Relaxed crystal structures

Ti3VO8 (C222), relaxed in r2SCAN+U+rVV10:
{"group": "C222", "cell": {"a": 5.306, "b": 8.975, "c": 5.718}, "sites": [["Ti", "2a", 0, 0, 0], ["Ti", "4k", 0.25, 0.25, 0.7538], ["V", "2d", 0, 0, 0.5], ["O", "4g", 0, 0.222, 0], ["O", "4h", 0, 0.2118, 0.5], ["O", "8l", 0.2403, 0.034, 0.7506]]}

TiV2O6 (Cm), relaxed in r2SCAN+U+rVV10:
{"group": "Cm", "cell": {"a": 9.147, "b": 3.821, "c": 5.893, "beta": 109.11}, "sites": [["Ti", "2a", 0, 0, 0], ["V", "2a", 0.0782, 0, 0.5776], ["V", "2a", 0.7265, 0, 0.3421], ["O", "2a", 0.1785, 0, 0.8729], ["O", "2a", 0.1896, 0, 0.3443], ["O", "2a", 0.5481, 0, 0.0586], ["O", "2a", 0.5892, 0, 0.5246], ["O", "2a", 0.888, 0, 0.2359], ["O", "2a", 0.8935, 0, 0.6814]]}

TiVO4 (C2221), relaxed in r2SCAN+U+rVV10:
{"group": "C222_1", "cell": {"a": 5.29, "b": 9.547, "c": 5.3}, "sites": [["Ti", "4a", 0.2404, 0, 0], ["V", "4b", 0, 0.2547, 0.25], ["O", "4b", 0, 0.0368, 0.25], ["O", "4b", 0, 0.4504, 0.25], ["O", "8c", 0.246, 0.2108, 0.0146]]}

Ti2VO4 (Fdd2), relaxed in r2SCAN+U+rVV10:
{"group": "Fdd2", "cell": {"a": 9.802, "b": 9.942, "c": 6.045}, "sites": [["Ti", "16b", 0.0269, 0.2553, 0], ["V", "8a", 0, 0, 0.2337], ["O", "16b", 0.1022, 0.3322, 0.267], ["O", "16b", 0.1232, 0.3309, 0.7269]]}

V2O3 (C2/c), relaxed in r2SCAN+U+rVV10:
{"group": "C2/c", "cell": {"a": 8.614, "b": 5.058, "c": 5.535, "beta": 123.39}, "sites": [["V", "8f", 0.0955, 0.2468, 0.0481], ["O", "4e", 0, 0.0697, 0.25], ["O", "8f", 0.1529, 0.4007, 0.7584]]}

TiO2 (I41/amd), relaxed in r2SCAN+U+rVV10:
{"group": "I4_1/amd", "origin": 1, "cell": {"a": 3.781, "c": 9.559}, "sites": [["Ti", "4a", 0, 0, 0], ["O", "8e", 0, 0, 0.2076]]}
